Relaxed surfaces of LaPt2Li3 (P6/mmm)

Miller indices refer to the conventional cell with roughly a = 5.3 Å, c = 4.2 Å. A slab's termination, or an adsorbate's site, needn't be the most stable one. Unless it was free, the lattice is the bulk crystal's, which may come from another functional.

A (0001) slab (8 La, 24 Li and 16 Pt atoms), relaxed in r2SCAN:
48
Lattice="5.3531 0 0 0 9.2718 0 0 0 33.1407" pbc="T T F"
Li 1.925 2.266 7.904
Li 5.237 4.636 7.856
Li 1.925 7.005 7.904
La 5.077 0 9.75
Pt 0.175 3.113 9.921
Pt 0.175 6.159 9.921
La 2.747 4.636 10.05
Pt 2.437 1.411 10.183
Pt 2.437 7.861 10.183
Li 3.984 2.296 12.094
Li 5.348 4.636 12.137
Li 3.984 6.976 12.094
Li 1.268 2.318 12.243
Li 1.268 6.954 12.243
Li 2.605 0 12.307
La 5.335 0 14.39
Pt 2.7 1.563 14.41
Pt 5.232 3.092 14.362
La 2.594 4.636 14.368
Pt 5.232 6.18 14.362
Pt 2.7 7.708 14.41
Li 1.285 2.317 16.518
Li 1.285 6.955 16.518
Li 2.624 0 16.573
Li 3.962 2.319 16.623
Li 5.301 4.636 16.567
Li 3.962 6.953 16.623
Pt 0.023 3.073 18.731
Pt 0.023 6.199 18.731
La 5.27 0 18.772
Pt 2.556 1.544 18.779
La 2.659 4.636 18.751
Pt 2.556 7.728 18.779
Li 5.281 4.636 20.834
Li 3.944 2.318 20.898
Li 3.944 6.954 20.898
Li 2.671 0 21.004
Li 1.307 2.34 21.047
Li 1.307 6.931 21.047
Pt 5.114 3.225 22.957
Pt 5.114 6.047 22.957
La 0.07 0 23.091
Pt 2.851 1.523 23.22
Pt 2.851 7.749 23.22
La 2.401 4.636 23.391
Li 4.601 2.369 25.237
Li 4.601 6.902 25.237
Li 2.56 0 25.285

A (0001) slab (4 La, 12 Li and 8 Pt atoms), relaxed in r2SCAN with the first 12 atoms held:
24
Lattice="5.3531 0 0 -2.6765 4.6359 0 0 0 30.9531" pbc="T T F"
La 0 0 12.195
Pt 2.677 1.545 12.195
Pt 0 3.091 12.195
Li 2.677 0 14.383
Li -1.338 2.318 14.383
Li 1.338 2.318 14.383
La 0 0 16.57
Pt 2.677 1.545 16.57
Pt 0 3.091 16.57
Li 2.677 0 18.758
Li -1.338 2.318 18.758
Li 1.338 2.318 18.758
La 0 0 7.509
Pt 2.677 1.545 7.956
Pt 0 3.091 7.956
Li 2.677 0 9.979
Li -1.338 2.318 9.979
Li 1.338 2.318 9.979
La 0 0 20.97
Pt 2.677 1.545 21.001
Pt 0 3.091 21.001
Li 2.677 0 23.045
Li -1.338 2.318 23.045
Li 1.338 2.318 23.045

A (11-21) slab (10 La, 30 Li and 20 Pt atoms), relaxed in r2SCAN:
60
Lattice="6.9136 0 0 -1.3928 13.7569 0 0 0 27.0559" pbc="T T F"
Li 0.286 12.213 7.606
Li 1.398 1.892 8.727
Li 3.854 12.295 8.684
Li 0.448 8.521 8.796
Li 4.632 5.44 8.851
La 4.887 2.078 9.07
Pt 0.084 4.251 9.119
Pt 2.023 6.385 9.128
La 3.833 8.766 9.068
Pt -0.99 10.745 9.203
Pt 1.628 13.643 9.183
Li 1.591 11.002 9.94
Li 2.459 4.073 10.092
La -0.688 13.139 11.116
Pt 2.847 1.738 11.227
Li 0.402 2.81 11.196
Pt 4.843 3.96 11.221
Li 3.444 6.26 11.236
Pt 2.03 8.568 11.247
Pt 4.045 10.758 11.237
Li 2.881 13.086 11.248
La -0.024 6.255 11.291
Li -0.373 9.582 11.297
Li 5.221 1.577 12.371
Li 4.436 8.431 12.443
Li 3.14 0.315 13.479
Pt 0.72 1.439 13.476
La 2.769 3.746 13.528
Li 6.226 3.746 13.528
La 2.072 10.625 13.528
Li 5.529 10.625 13.528
Pt 4.199 12.935 13.481
Pt 4.818 6.053 13.58
Li 2.397 7.177 13.577
Pt -0.054 8.315 13.575
Li -0.291 12.818 14.613
Li 0.316 5.916 14.685
Li 2.094 1.233 15.82
La 5.562 1.238 15.765
Pt 0.695 3.532 15.834
Pt 2.691 5.754 15.829
Li 1.264 8.163 15.808
Pt 0.1 10.492 15.819
Li 4.518 11.667 15.759
Pt 2.115 12.682 15.809
Li 5.136 4.682 15.86
La 4.832 8.11 15.94
Li 3.079 3.419 16.964
Li 2.554 10.248 17.116
Pt 3.515 1.108 17.928
Pt 5.454 3.242 17.937
Pt 2.517 7.607 17.873
Pt 5.135 10.505 17.853
La 0.65 5.415 17.986
La 0.312 12.483 17.988
Li 0.905 2.053 18.205
Li 4.14 5.601 18.329
Li 3.697 12.729 18.26
Li 0.29 8.955 18.372
Li 3.859 9.036 19.45

A (10-10) slab (3 La, 9 Li and 6 Pt atoms), relaxed in r2SCAN with the first 6 atoms held:
18
Lattice="4.3752 0 0 0 5.3531 0 0 0 28.0024" pbc="T T F"
Pt 0 0 12.456
Li 2.188 1.338 13.229
Li 2.188 4.015 13.229
Pt 0 2.677 14.001
La 0 0 15.547
Li 2.188 2.677 15.547
Li 2.188 1.321 8.005
Li 2.188 4.032 8.005
Pt 0 2.677 8.4
Pt 0 0 8.859
Li 2.188 0 10.568
La 0 2.677 11.025
Pt 0 2.677 17.108
Li 2.188 1.307 17.889
Li 2.188 4.046 17.889
Pt 0 0 18.825
La 0 2.677 19.918
Li 2.188 0 20.311

A (10-11) slab (10 La, 30 Li and 20 Pt atoms), relaxed in r2SCAN:
60
Lattice="5.3531 0 0 0 12.7489 0 0 0 31.5495" pbc="T T F"
Li 0.607 6.094 7.864
La 3.096 8.537 7.904
Li 0.292 2.252 8.303
Pt 0.316 8.403 8.916
Li 2.833 4.363 9.027
Pt 2.939 1.801 9.128
Li 0.106 11.063 9.116
Pt 2.493 6.871 9.976
Pt 5.314 0.688 10.231
Li 1.398 2.808 10.862
Li 4.13 9.21 10.943
La 2.67 12.354 10.92
Li 4.047 2.848 11.045
La 5.242 5.952 11.026
Li 1.442 9.27 11.03
Pt 2.613 4.897 12.063
Pt 5.345 11.26 12.06
Li 2.68 7.519 12.578
Li 0.053 1.171 12.683
Pt 0.083 3.781 13.109
Pt 2.792 10.117 13.134
Li 1.384 12.151 14.144
La 2.727 2.643 14.183
Li 1.37 5.841 14.208
Li 4.026 5.808 14.181
La 0.056 8.997 14.169
Li 4.07 12.188 14.174
Pt 2.72 7.903 15.227
Pt 0.05 1.486 15.301
Li 0.048 4.126 15.765
Li 2.724 10.521 15.784
Pt 2.727 0.411 16.249
Pt 0.043 6.743 16.322
Li 4.046 8.805 17.341
Li 1.394 2.458 17.376
Li 4.061 2.496 17.405
La 2.733 5.649 17.381
Li 1.35 8.838 17.369
La 0.05 12.004 17.366
Pt 0.115 4.529 18.415
Pt 2.759 10.865 18.44
Li 2.729 0.726 18.867
Li 0.003 7.127 18.971
Pt 2.669 3.386 19.49
Pt 5.289 9.749 19.487
Li 4.119 5.377 20.52
La 2.565 8.695 20.523
Li 1.37 11.798 20.505
La 5.347 2.292 20.629
Li 1.453 5.436 20.607
Li 4.075 11.839 20.687
Pt 2.637 1.209 21.319
Pt 5.17 7.775 21.573
Pt 0.263 0.097 22.422
Li 2.782 3.583 22.434
Li 0.156 10.284 22.522
Pt 2.992 6.243 22.633
Li 2.968 12.395 23.246
La 0.42 6.109 23.646
Li 3.284 8.552 23.685

A (11-20) slab (5 La, 15 Li and 10 Pt atoms), relaxed in r2SCAN with the first 12 atoms held:
30
Lattice="4.3752 0 0 0 9.2718 0 0 0 27.6844" pbc="T T F"
Li 2.188 2.318 11.835
Li 2.188 6.954 11.835
La 0 0 13.173
Pt 0 3.091 13.173
Li 2.188 4.636 13.173
Pt 0 6.181 13.173
Li 2.188 2.318 14.511
Li 2.188 6.954 14.511
Li 2.188 0 15.85
Pt 0 1.545 15.85
La 0 4.636 15.85
Pt 0 7.727 15.85
Li 2.188 4.636 7.208
La 0 0 7.931
Pt 0 3.257 8.115
Pt 0 6.015 8.115
Li 2.188 2.381 9.007
Li 2.188 6.89 9.007
Pt 0 1.457 10.36
Pt 0 7.815 10.36
Li 2.188 0 10.454
La 0 4.636 10.57
Li 2.188 2.325 17.218
Li 2.188 6.947 17.218
La 0 0 18.335
Pt 0 3.021 18.46
Pt 0 6.25 18.46
Li 2.188 4.636 18.608
Li 2.188 2.414 19.96
Li 2.188 6.857 19.96
